Relaxed point defects in HfAl2 (Fd-3m)

Each is one defect in a periodic cell, named by the atoms that it adds and removes. Nearby atoms may have rearranged, and its site needn't be the most stable one. Unless it was free, the lattice is the bulk crystal's, which may come from another functional.

One Hf vacancy (Al32Hf15), relaxed in r2SCAN:
47
Lattice="7.4327 0 -7.4327 -7.4327 -7.4327 0 0 7.4327 -7.4327" pbc="T T T"
Hf -0.929 -0.929 -12.079
Hf 0.941 0.941 -10.232
Hf 4.633 4.633 -10.232
Al 0.001 -1.859 -9.292
Al -1.859 0.001 -9.292
Al 3.727 1.847 -9.267
Al 1.847 3.727 -9.267
Hf -0.929 -4.646 -8.362
Hf -4.646 -0.929 -8.362
Hf 2.788 -0.929 -8.362
Hf -0.929 2.788 -8.362
Al -3.719 -3.719 -7.425
Al -1.859 -1.859 -7.432
Al 0.001 0.001 -7.432
Al 1.861 1.861 -7.425
Hf 0.941 -2.799 -6.492
Hf -2.799 0.941 -6.492
Hf 4.649 0.926 -6.507
Hf 0.926 4.649 -6.507
Al -0.023 -5.586 -5.586
Al -1.865 -3.719 -5.572
Al -3.719 -1.865 -5.572
Al 3.727 -1.835 -5.586
Al -5.586 -0.023 -5.586
Al 1.861 0.007 -5.572
Al 0.007 1.861 -5.572
Al -1.835 3.727 -5.586
Hf -4.645 -4.645 -4.645
Hf -0.929 -0.929 -4.644
Al -3.719 -7.425 -3.719
Al -1.865 -5.572 -3.719
Al -7.425 -3.719 -3.719
Al -0.023 -3.705 -3.705
Al -5.572 -1.865 -3.719
Al 1.847 -1.835 -3.705
Al -3.705 -0.023 -3.705
Al -1.835 1.847 -3.705
Hf -2.784 -2.784 -2.784
Hf 0.926 0.926 -2.784
Al -3.719 -5.572 -1.865
Al -5.572 -3.719 -1.865
Al -0.004 -1.855 -1.855
Al -1.855 -0.004 -1.855
Al -5.586 -5.586 -0.023
Al -3.705 -3.705 -0.023
Al -1.855 -1.855 -0.004
Al -0.004 -0.004 -0.004

One Al vacancy (Al31Hf16), relaxed in r2SCAN:
47
Lattice="7.4327 0 -7.4327 -7.4327 -7.4327 0 0 7.4327 -7.4327" pbc="T T T"
Al 5.683 5.683 -14.782
Hf 2.769 2.769 -12.097
Hf -0.946 -0.946 -12.039
Al 1.863 -1.85 -11.147
Al -1.85 1.863 -11.147
Hf 0.925 0.925 -10.227
Hf 4.639 4.639 -10.227
Al 1.863 -3.715 -9.283
Al 0.003 -1.859 -9.291
Al -1.859 0.003 -9.291
Al -3.715 1.863 -9.283
Al 3.715 1.85 -9.296
Al 1.85 3.715 -9.296
Al 5.683 0.084 -9.182
Al 0.084 5.683 -9.182
Hf -0.946 -4.606 -8.379
Hf -4.606 -0.946 -8.379
Hf 2.794 -0.925 -8.358
Hf -0.925 2.794 -8.358
Al -1.859 -1.859 -7.43
Al 0 0 -7.433
Al 1.859 1.859 -7.435
Al 3.716 3.716 -7.433
Hf 0.925 -2.794 -6.508
Hf -2.794 0.925 -6.508
Hf 4.606 0.946 -6.486
Hf 0.946 4.606 -6.486
Al -0.084 -5.683 -5.683
Al -5.683 -0.084 -5.683
Al -1.85 -3.715 -5.569
Al -3.715 -1.85 -5.569
Al 3.715 -1.863 -5.583
Al 1.859 -0.003 -5.574
Al -0.003 1.859 -5.574
Al -1.863 3.715 -5.583
Hf -4.639 -4.639 -4.639
Hf -0.925 -0.925 -4.639
Al 0 -3.716 -3.716
Al 1.85 -1.863 -3.718
Al -3.716 0 -3.716
Al 3.716 0 -3.716
Al -1.863 1.85 -3.718
Al 0 3.716 -3.716
Hf -2.769 -2.769 -2.769
Hf 0.946 0.946 -2.827
Al -5.683 -5.683 -0.084
Al -3.716 -3.716 0
